Relaxed surfaces of W2C (P-31m)

Miller indices refer to the conventional cell with roughly a = 5.3 Å, c = 4.8 Å. A slab's termination, or an adsorbate's site, needn't be the most stable one. Unless it was free, the lattice is the bulk crystal's, which may come from another functional.

A (11-21) slab with W2 beyond the crystal's formula (C28W58), relaxed in r2SCAN:
86
Lattice="7.0584 0 0 -2.507 13.8923 0 0 0 24.2778" pbc="T T F"
C 3.557 1.007 7.329
C 2.295 7.868 7.328
C 4.237 10.227 7.332
C 5.497 3.335 7.522
W 1.518 0.988 7.599
W 0.212 7.858 7.633
W 2.055 10.033 7.605
W 3.879 12.233 7.591
W 3.434 3.215 7.672
W 5.557 1.259 7.841
W 0.483 3.443 7.814
W 2.265 5.787 7.84
W -0.744 10.382 7.815
W 1.262 12.792 7.804
W 4.272 8.218 7.903
C 5.734 6.848 8.521
C 0.01 0.002 8.596
W 3.391 1.148 9.631
W 2.109 8.08 9.649
W 4.036 10.364 9.63
W 5.329 3.425 9.711
W 0.109 5.772 9.653
W -1.098 12.718 9.673
C 0.364 3.67 9.817
C 2.27 5.972 9.827
C -0.919 10.606 9.82
C 1.016 12.908 9.809
W 0.449 1.55 10.023
W 4.397 6.173 9.983
W -0.78 8.501 10.031
W 3.116 13.217 10.013
W 2.477 3.881 10.077
W 1.188 10.794 10.066
C 3.879 2.66 11.021
C 2.617 9.602 11.001
W 0.197 3.77 11.935
W 2.077 6.124 11.91
W -1.098 10.738 11.932
W 0.875 13.055 11.932
W 5.325 1.47 11.991
W 4.034 8.411 12.015
C 4.188 6.318 12.105
C -0.934 8.635 12.146
C 2.978 13.251 12.132
C 0.363 1.675 12.173
W 4.354 4.223 12.343
W -0.774 6.523 12.287
W 1.169 8.831 12.346
W 3.142 11.148 12.346
W -1.989 13.475 12.263
W 2.474 1.87 12.367
C 0.672 5.334 13.256
C -0.573 12.284 13.277
W 2.074 4.113 14.201
W 0.856 11.092 14.212
W 2.825 13.385 14.246
W 0.154 1.82 14.295
W 4.102 6.443 14.255
W -1.071 8.669 14.265
C 2.281 2.022 14.451
C 4.188 4.323 14.461
C 1.028 8.978 14.469
C 2.964 11.28 14.458
W 4.442 2.222 14.625
W -0.778 4.569 14.567
W 1.16 6.845 14.647
W 3.142 9.168 14.604
W -1.992 11.522 14.648
W -0.065 13.806 14.629
C 4.542 7.992 15.681
C 5.875 1.146 15.756
W 2.286 2.207 16.438
W -1.006 6.735 16.437
W -2.228 13.669 16.375
W 4.068 4.551 16.464
W 0.782 9.094 16.474
W 2.789 11.504 16.463
W 4.34 0.136 16.645
W 1.117 4.779 16.606
W 3.033 7.006 16.679
W 5.224 9.653 16.686
W -0.011 11.853 16.673
C 6.113 4.658 16.756
C 0.994 6.987 16.949
C 4.866 11.659 16.946
C 2.256 0.126 16.95
